Relaxed crystal structures

ZnIn2Te4 (I-42m), relaxed in r2SCAN:
{"group": "I-42m", "cell": {"a": 6.247, "c": 12.364}, "sites": [["Zn", "2a", 0, 0, 0], ["In", "4d", 0, 0.5, 0.25], ["Te", "8i", 0.2607, 0.2607, 0.1089]]}

HgInAlTe4 (I-4), relaxed in r2SCAN:
{"group": "I-4", "cell": {"a": 6.375, "c": 12.019}, "sites": [["Hg", "2a", 0, 0, 0], ["In", "2b", 0, 0, 0.5], ["Al", "2c", 0, 0.5, 0.25], ["Te", "8g", 0.2581, 0.2469, 0.1429]]}

InAl2AsTe3 (Pmm2), relaxed in PBE:
{"group": "Pmm2", "cell": {"a": 4.261, "b": 8.386, "c": 6.233}, "sites": [["In", "1b", 0, 0.5, 0], ["Al", "2h", 0.5, 0.2464, 0.4691], ["As", "1d", 0.5, 0.5, 0.2571], ["Te", "1c", 0.5, 0, 0.2166], ["Te", "2g", 0, 0.2243, 0.7341]]}

HgInAlTe4 (I-4), relaxed in r2SCAN:
{"group": "I-4", "cell": {"a": 6.143, "c": 12.721}, "sites": [["Al", "2a", 0, 0, 0], ["In", "2b", 0, 0, 0.5], ["Hg", "2c", 0, 0.5, 0.25], ["Te", "8g", 0.263, 0.2105, 0.1296]]}
